Relaxed structures from a DFT study of CHCCC adsorbed on Ru(10-15)

They can include metastable forms and reference structures, such as a clean host or a free molecule. Learned potentials proposed many of the starting structures, and made any amorphous part.

A slab (C4HRu80), relaxed in rev-vdW-DF2 with the first 40 atoms held:
85
Lattice="12.5651 0 0 -1.1695 10.7792 0 0 0 22.5" pbc="T T F"
Ru 6.883 0.747 6
Ru 6.591 3.442 6
Ru 6.299 6.136 6
Ru 6.006 8.831 6
Ru 0.308 0.034 6.134
Ru 0.016 2.728 6.134
Ru -0.276 5.423 6.134
Ru -0.569 8.118 6.134
Ru 4.544 1.856 6.804
Ru 4.252 4.551 6.804
Ru 3.96 7.246 6.804
Ru 3.667 9.941 6.804
Ru 10.535 1.143 6.937
Ru 10.242 3.838 6.937
Ru 9.95 6.533 6.937
Ru 9.657 9.227 6.937
Ru 2.498 0.271 7.607
Ru 2.205 2.966 7.607
Ru 1.913 5.661 7.607
Ru 1.621 8.355 7.607
Ru 8.196 2.252 7.741
Ru 7.903 4.947 7.741
Ru 7.611 7.642 7.741
Ru 7.318 10.337 7.741
Ru 0.159 1.381 8.411
Ru -0.134 4.075 8.411
Ru -0.426 6.77 8.411
Ru -0.718 9.465 8.411
Ru 6.149 0.667 8.544
Ru 5.857 3.362 8.544
Ru 5.564 6.057 8.544
Ru 5.272 8.752 8.544
Ru 10.385 2.49 9.214
Ru 10.092 5.185 9.214
Ru 9.8 7.88 9.214
Ru 9.508 10.574 9.214
Ru 3.81 1.777 9.348
Ru 3.518 4.471 9.348
Ru 3.225 7.166 9.348
Ru 2.933 9.861 9.348
Ru 8.337 0.901 10.01
Ru 8.024 3.585 10.005
Ru 7.736 6.29 10.005
Ru 7.463 8.992 10.011
Ru 1.766 0.192 10.117
Ru 1.479 2.887 10.123
Ru 1.185 5.581 10.128
Ru 0.886 8.283 10.12
Ru 5.988 2.001 10.785
Ru 5.724 4.716 10.824
Ru 5.402 7.412 10.785
Ru 5.122 10.1 10.803
Ru 11.703 4.003 10.93
Ru 11.397 6.693 10.941
Ru 11.977 1.31 10.957
Ru 11.091 9.379 10.961
Ru 3.926 0.428 11.649
Ru 3.635 3.125 11.65
Ru 3.349 5.824 11.646
Ru 9.345 5.069 11.713
Ru 9.033 7.814 11.712
Ru 3.047 8.502 11.65
Ru 8.748 10.49 11.732
Ru 9.647 2.376 11.755
Ru 1.605 1.52 12.336
Ru 1.302 4.214 12.348
Ru 1.005 6.938 12.328
Ru 0.719 9.654 12.331
Ru 7.54 0.799 12.479
Ru 6.673 8.929 12.469
Ru 7.247 3.533 12.586
Ru 7.007 6.237 12.582
Ru 11.847 2.675 13.121
Ru 11.572 5.38 13.13
Ru 11.222 7.982 13.122
Ru 11.043 10.749 13.093
Ru 5.32 1.95 13.233
Ru 4.986 4.641 13.244
Ru 4.749 7.324 13.234
Ru 4.431 10.024 13.234
C 10.087 3.729 13.392
C 8.828 4.369 13.661
C 8.807 5.839 13.651
C 10.009 6.575 14.069
H 10.093 6.783 15.157

A slab (C4HRu80), relaxed in rev-vdW-DF2 with the first 40 atoms held:
85
Lattice="12.5651 0 0 -1.1695 10.7792 0 0 0 22.5" pbc="T T F"
Ru 6.883 0.747 6
Ru 6.591 3.442 6
Ru 6.299 6.136 6
Ru 6.006 8.831 6
Ru 0.308 0.034 6.134
Ru 0.016 2.728 6.134
Ru -0.276 5.423 6.134
Ru -0.569 8.118 6.134
Ru 4.544 1.856 6.804
Ru 4.252 4.551 6.804
Ru 3.96 7.246 6.804
Ru 3.667 9.941 6.804
Ru 10.535 1.143 6.937
Ru 10.242 3.838 6.937
Ru 9.95 6.533 6.937
Ru 9.657 9.227 6.937
Ru 2.498 0.271 7.607
Ru 2.205 2.966 7.607
Ru 1.913 5.661 7.607
Ru 1.621 8.355 7.607
Ru 8.196 2.252 7.741
Ru 7.903 4.947 7.741
Ru 7.611 7.642 7.741
Ru 7.318 10.337 7.741
Ru 0.159 1.381 8.411
Ru -0.134 4.075 8.411
Ru -0.426 6.77 8.411
Ru -0.718 9.465 8.411
Ru 6.149 0.667 8.544
Ru 5.857 3.362 8.544
Ru 5.564 6.057 8.544
Ru 5.272 8.752 8.544
Ru 10.385 2.49 9.214
Ru 10.092 5.185 9.214
Ru 9.8 7.88 9.214
Ru 9.508 10.574 9.214
Ru 3.81 1.777 9.348
Ru 3.518 4.471 9.348
Ru 3.225 7.166 9.348
Ru 2.933 9.861 9.348
Ru 8.356 0.919 10.019
Ru 8.054 3.598 10.007
Ru 7.757 6.297 10.01
Ru 7.451 8.987 9.995
Ru 1.774 0.199 10.127
Ru 1.474 2.892 10.108
Ru 1.183 5.583 10.112
Ru 0.888 8.276 10.122
Ru 5.997 2.025 10.79
Ru 5.717 4.708 10.801
Ru 5.383 7.382 10.776
Ru 5.112 10.102 10.795
Ru 11.677 3.996 10.94
Ru 11.392 6.701 10.949
Ru 11.11 9.384 10.923
Ru 11.983 1.296 10.952
Ru 3.637 3.123 11.649
Ru 3.029 8.502 11.623
Ru 3.928 0.411 11.658
Ru 9.637 2.433 11.743
Ru 9.333 5.103 11.736
Ru 3.346 5.817 11.662
Ru 9.064 7.793 11.73
Ru 8.769 10.498 11.754
Ru 1.618 1.565 12.327
Ru 1.284 4.236 12.324
Ru 1.017 6.908 12.33
Ru 0.698 9.616 12.338
Ru 7.554 0.846 12.542
Ru 7.271 3.522 12.47
Ru 6.949 6.2 12.467
Ru 6.693 8.873 12.504
Ru 11.915 2.664 13.087
Ru 11.608 5.351 13.086
Ru 11.26 8.073 13.117
Ru 11.04 10.724 13.11
Ru 5.27 1.981 13.226
Ru 5.03 4.645 13.232
Ru 4.719 7.319 13.228
Ru 4.438 10.049 13.278
C 9.582 9.257 13.513
C 8.276 9.64 13.755
C 7.101 10.226 14.099
C 7.093 0.021 14.548
H 7.003 0.584 15.486

A slab (C4HRu80), relaxed in rev-vdW-DF2 with the first 40 atoms held:
85
Lattice="12.5651 0 0 -1.1695 10.7792 0 0 0 22.5" pbc="T T F"
Ru 6.883 0.747 6
Ru 6.591 3.442 6
Ru 6.299 6.136 6
Ru 6.006 8.831 6
Ru 0.308 0.034 6.134
Ru 0.016 2.728 6.134
Ru -0.276 5.423 6.134
Ru -0.569 8.118 6.134
Ru 4.544 1.856 6.804
Ru 4.252 4.551 6.804
Ru 3.96 7.246 6.804
Ru 3.667 9.941 6.804
Ru 10.535 1.143 6.937
Ru 10.242 3.838 6.937
Ru 9.95 6.533 6.937
Ru 9.657 9.227 6.937
Ru 2.498 0.271 7.607
Ru 2.205 2.966 7.607
Ru 1.913 5.661 7.607
Ru 1.621 8.355 7.607
Ru 8.196 2.252 7.741
Ru 7.903 4.947 7.741
Ru 7.611 7.642 7.741
Ru 7.318 10.337 7.741
Ru 0.159 1.381 8.411
Ru -0.134 4.075 8.411
Ru -0.426 6.77 8.411
Ru -0.718 9.465 8.411
Ru 6.149 0.667 8.544
Ru 5.857 3.362 8.544
Ru 5.564 6.057 8.544
Ru 5.272 8.752 8.544
Ru 10.385 2.49 9.214
Ru 10.092 5.185 9.214
Ru 9.8 7.88 9.214
Ru 9.508 10.574 9.214
Ru 3.81 1.777 9.348
Ru 3.518 4.471 9.348
Ru 3.225 7.166 9.348
Ru 2.933 9.861 9.348
Ru 8.344 0.892 10.013
Ru 8.036 3.616 10.004
Ru 7.759 6.288 10.012
Ru 7.465 8.987 10.009
Ru 1.764 0.193 10.118
Ru 1.476 2.89 10.128
Ru 1.183 5.582 10.121
Ru 0.895 8.284 10.107
Ru 5.998 2.007 10.793
Ru 5.699 4.722 10.785
Ru 5.42 7.401 10.8
Ru 5.121 10.089 10.799
Ru 11.972 1.301 10.948
Ru 11.686 3.983 10.938
Ru 11.403 6.687 10.943
Ru 11.088 9.376 10.94
Ru 3.919 0.419 11.643
Ru 3.341 5.805 11.648
Ru 3.067 8.519 11.637
Ru 9.598 2.398 11.718
Ru 3.624 3.112 11.652
Ru 9.041 7.799 11.736
Ru 8.767 10.463 11.726
Ru 9.347 5.121 11.812
Ru 1.592 1.526 12.335
Ru 1.285 4.234 12.348
Ru 1.075 6.978 12.315
Ru 0.681 9.61 12.33
Ru 7.209 3.516 12.545
Ru 6.95 6.197 12.473
Ru 6.672 8.901 12.472
Ru 7.569 0.762 12.563
Ru 11.864 2.604 13.127
Ru 11.658 5.409 13.121
Ru 11.328 8.037 13.091
Ru 11.025 10.722 13.093
Ru 5.291 1.922 13.247
Ru 4.976 4.65 13.233
Ru 4.732 7.321 13.23
Ru 4.409 9.985 13.238
C 10.205 4.155 13.473
C 8.591 2.326 13.758
C 9.907 2.848 13.869
C 7.315 2.097 14.259
H 7.11 2.085 15.338

A slab (C4HRu80), relaxed in rev-vdW-DF2 with the first 40 atoms held:
85
Lattice="12.5651 0 0 -1.1695 10.7792 0 0 0 22.5" pbc="T T F"
Ru 6.883 0.747 6
Ru 6.591 3.442 6
Ru 6.299 6.136 6
Ru 6.006 8.831 6
Ru 0.308 0.034 6.134
Ru 0.016 2.728 6.134
Ru -0.276 5.423 6.134
Ru -0.569 8.118 6.134
Ru 4.544 1.856 6.804
Ru 4.252 4.551 6.804
Ru 3.96 7.246 6.804
Ru 3.667 9.941 6.804
Ru 10.535 1.143 6.937
Ru 10.242 3.838 6.937
Ru 9.95 6.533 6.937
Ru 9.657 9.227 6.937
Ru 2.498 0.271 7.607
Ru 2.205 2.966 7.607
Ru 1.913 5.661 7.607
Ru 1.621 8.355 7.607
Ru 8.196 2.252 7.741
Ru 7.903 4.947 7.741
Ru 7.611 7.642 7.741
Ru 7.318 10.337 7.741
Ru 0.159 1.381 8.411
Ru -0.134 4.075 8.411
Ru -0.426 6.77 8.411
Ru -0.718 9.465 8.411
Ru 6.149 0.667 8.544
Ru 5.857 3.362 8.544
Ru 5.564 6.057 8.544
Ru 5.272 8.752 8.544
Ru 10.385 2.49 9.214
Ru 10.092 5.185 9.214
Ru 9.8 7.88 9.214
Ru 9.508 10.574 9.214
Ru 3.81 1.777 9.348
Ru 3.518 4.471 9.348
Ru 3.225 7.166 9.348
Ru 2.933 9.861 9.348
Ru 8.337 0.902 10.008
Ru 8.05 3.612 10.012
Ru 7.759 6.293 10.011
Ru 7.464 8.988 10.008
Ru 1.767 0.186 10.117
Ru 1.477 2.889 10.122
Ru 1.181 5.577 10.113
Ru 0.894 8.275 10.114
Ru 5.992 2.019 10.786
Ru 5.704 4.713 10.804
Ru 5.426 7.404 10.8
Ru 5.106 10.082 10.788
Ru 11.975 1.297 10.949
Ru 11.682 3.99 10.945
Ru 11.389 6.694 10.935
Ru 11.1 9.391 10.947
Ru 3.918 0.43 11.648
Ru 3.621 3.123 11.646
Ru 9.341 5.121 11.742
Ru 3.342 5.819 11.65
Ru 9.044 7.797 11.736
Ru 3.047 8.509 11.653
Ru 8.77 10.477 11.717
Ru 9.637 2.426 11.752
Ru 1.581 1.535 12.322
Ru 1.294 4.237 12.342
Ru 0.99 6.923 12.326
Ru 0.726 9.599 12.332
Ru 7.59 0.765 12.504
Ru 7.295 3.571 12.525
Ru 6.967 6.191 12.475
Ru 6.66 8.913 12.466
Ru 12.17 0.007 13.133
Ru 11.93 2.637 13.139
Ru 11.606 5.367 13.084
Ru 11.31 8.04 13.082
Ru 4.965 4.679 13.237
Ru 4.741 7.335 13.228
Ru 4.403 9.98 13.234
Ru 5.269 1.94 13.265
C 9.663 1.678 13.7
C 8.386 2.057 14.083
C 7.057 2.187 14.134
C 10.843 1.149 14.268
H 10.878 1.004 15.36

A slab (C4HRu80), relaxed in rev-vdW-DF2 with the first 40 atoms held:
85
Lattice="12.5651 0 0 -1.1695 10.7792 0 0 0 22.5" pbc="T T F"
Ru 6.883 0.747 6
Ru 6.591 3.442 6
Ru 6.299 6.136 6
Ru 6.006 8.831 6
Ru 0.308 0.034 6.134
Ru 0.016 2.728 6.134
Ru -0.276 5.423 6.134
Ru -0.569 8.118 6.134
Ru 4.544 1.856 6.804
Ru 4.252 4.551 6.804
Ru 3.96 7.246 6.804
Ru 3.667 9.941 6.804
Ru 10.535 1.143 6.937
Ru 10.242 3.838 6.937
Ru 9.95 6.533 6.937
Ru 9.657 9.227 6.937
Ru 2.498 0.271 7.607
Ru 2.205 2.966 7.607
Ru 1.913 5.661 7.607
Ru 1.621 8.355 7.607
Ru 8.196 2.252 7.741
Ru 7.903 4.947 7.741
Ru 7.611 7.642 7.741
Ru 7.318 10.337 7.741
Ru 0.159 1.381 8.411
Ru -0.134 4.075 8.411
Ru -0.426 6.77 8.411
Ru -0.718 9.465 8.411
Ru 6.149 0.667 8.544
Ru 5.857 3.362 8.544
Ru 5.564 6.057 8.544
Ru 5.272 8.752 8.544
Ru 10.385 2.49 9.214
Ru 10.092 5.185 9.214
Ru 9.8 7.88 9.214
Ru 9.508 10.574 9.214
Ru 3.81 1.777 9.348
Ru 3.518 4.471 9.348
Ru 3.225 7.166 9.348
Ru 2.933 9.861 9.348
Ru 8.353 0.911 10.003
Ru 8.045 3.601 10.027
Ru 7.766 6.291 9.999
Ru 7.467 8.993 10.014
Ru 1.768 0.161 10.088
Ru 1.47 2.901 10.098
Ru 1.183 5.583 10.114
Ru 0.894 8.273 10.13
Ru 5.994 2.002 10.818
Ru 5.696 4.723 10.817
Ru 5.425 7.399 10.796
Ru 5.128 10.106 10.8
Ru 11.95 1.285 10.938
Ru 11.675 4.013 10.925
Ru 11.38 6.688 10.932
Ru 11.085 9.38 10.914
Ru 3.913 0.416 11.636
Ru 3.664 3.131 11.61
Ru 3.328 5.832 11.639
Ru 9.327 5.101 11.749
Ru 9.04 7.798 11.742
Ru 3.054 8.517 11.651
Ru 9.613 2.408 11.756
Ru 8.759 10.493 11.751
Ru 1.575 1.54 12.281
Ru 0.967 6.927 12.337
Ru 0.697 9.602 12.324
Ru 1.275 4.23 12.399
Ru 7.611 0.8 12.47
Ru 7.234 3.52 12.499
Ru 7.023 6.244 12.466
Ru 6.668 8.904 12.479
Ru 11.851 2.621 13.126
Ru 11.563 5.355 13.075
Ru 11.29 8.065 13.076
Ru 4.74 7.305 13.223
Ru 4.441 10.059 13.227
Ru 11.036 10.767 13.192
Ru 5.271 1.924 13.282
Ru 4.963 4.648 13.284
C 3.649 3.126 13.716
C 2.24 2.99 13.883
C 1.225 2.152 14.278
C 0.187 1.355 14.702
H 12.381 1.299 15.734
